Relaxed structures: Fm-3m Ca(100) on Fd-3m C(100)

2 cells of Ca(100) on 5 of C(100), with [010] along [01-3]; the film is strained by +1.3% and +1.3% in the plane and −2.0% along its normal. The learned potential PET-MAD placed the film on the substrate, for up to three pairs of terminations. DFT then relaxed up to 6 Å on each side of the interface, with the rest of the substrate held and the rest of the film rigid, and the same atoms of each slab alone.

The slab of Fd-3m C(100) alone (C80H10), relaxed in r2SCAN+rVV10:
90
Lattice="2.5165 5.0329 0 -5.0329 2.5165 0 0 0 28" pbc="T T F"
H -0.246 1.26 6.857
H -2.762 3.776 6.857
H -0.246 3.776 6.857
H -2.762 6.292 6.857
H -0.246 6.293 6.857
H -1.362 1.256 7.622
H -3.878 3.772 7.622
H -1.362 3.772 7.622
H 1.154 3.772 7.622
H -1.362 6.288 7.622
C -2.368 1.259 7.874
C 0.148 1.259 7.874
C -2.368 3.776 7.874
C 0.148 3.776 7.874
C -2.368 6.292 7.874
C -2.522 2.517 8.709
C -0.005 2.517 8.709
C -2.522 5.034 8.709
C -0.005 5.033 8.709
C 2.511 5.034 8.709
C -3.776 2.517 9.608
C -1.26 2.517 9.608
C 1.256 2.517 9.608
C -1.26 5.033 9.608
C 1.256 5.033 9.608
C -1.258 1.258 10.491
C -3.774 3.774 10.491
C -1.258 3.775 10.491
C 1.259 3.775 10.491
C -1.258 6.291 10.491
C -2.517 1.258 11.379
C 0 1.258 11.379
C -2.517 3.774 11.379
C 0 3.774 11.379
C -2.517 6.291 11.379
C 0 0 12.265
C -2.517 2.517 12.265
C 0 2.517 12.265
C -2.517 5.033 12.265
C 0 5.033 12.265
C -3.775 2.517 13.155
C -1.258 2.517 13.155
C 1.258 2.517 13.155
C -1.258 5.033 13.155
C 1.258 5.033 13.155
C -1.258 1.258 14.044
C -3.775 3.775 14.044
C -1.258 3.775 14.044
C 1.258 3.775 14.044
C -1.258 6.291 14.044
C -2.516 1.258 14.934
C 0 1.258 14.934
C -2.517 3.775 14.934
C 0 3.775 14.934
C -2.517 6.291 14.934
C 0 0 15.824
C -2.517 2.517 15.824
C 0 2.517 15.824
C -2.517 5.033 15.824
C 0 5.033 15.824
C -3.775 2.517 16.713
C -1.258 2.517 16.713
C 1.258 2.517 16.713
C -1.258 5.033 16.713
C 1.258 5.033 16.713
C -1.256 1.254 17.592
C -3.774 3.774 17.608
C -1.259 3.779 17.589
C 1.263 3.764 17.607
C -1.263 6.303 17.612
C -0.002 1.219 18.498
C -2.512 1.284 18.459
C -0.004 3.75 18.453
C -2.513 3.812 18.502
C -2.52 6.295 18.555
C 0.003 5.033 19.264
C -0.016 2.43 19.351
C -2.489 2.603 19.359
C -2.493 5.05 19.468
C 2.503 5.017 19.478
C -1.252 2.52 20.302
C 1.191 2.467 20.345
C -1.157 5.04 20.302
C 1.163 5.023 20.304
C -3.734 2.564 20.363
C -1.809 1.27 20.985
C -0.696 3.764 20.981
C 0.682 3.754 20.987
C -0.674 6.311 20.975
C -3.618 3.788 21.17

The strained slab of Fm-3m Ca(100) alone (Ca10), relaxed in r2SCAN+rVV10:
10
Lattice="2.5165 5.0329 0 -5.0329 2.5165 0 0 0 24" pbc="T T F"
Ca -0.763 1.806 6.67
Ca -2.02 5.583 6.671
Ca -3.28 3.07 9.303
Ca 0.496 4.329 9.303
Ca -0.763 1.818 12.001
Ca -2.022 5.592 12.001
Ca -3.281 3.071 14.703
Ca 0.494 4.329 14.703
Ca -0.762 1.806 17.33
Ca -2.02 5.581 17.33
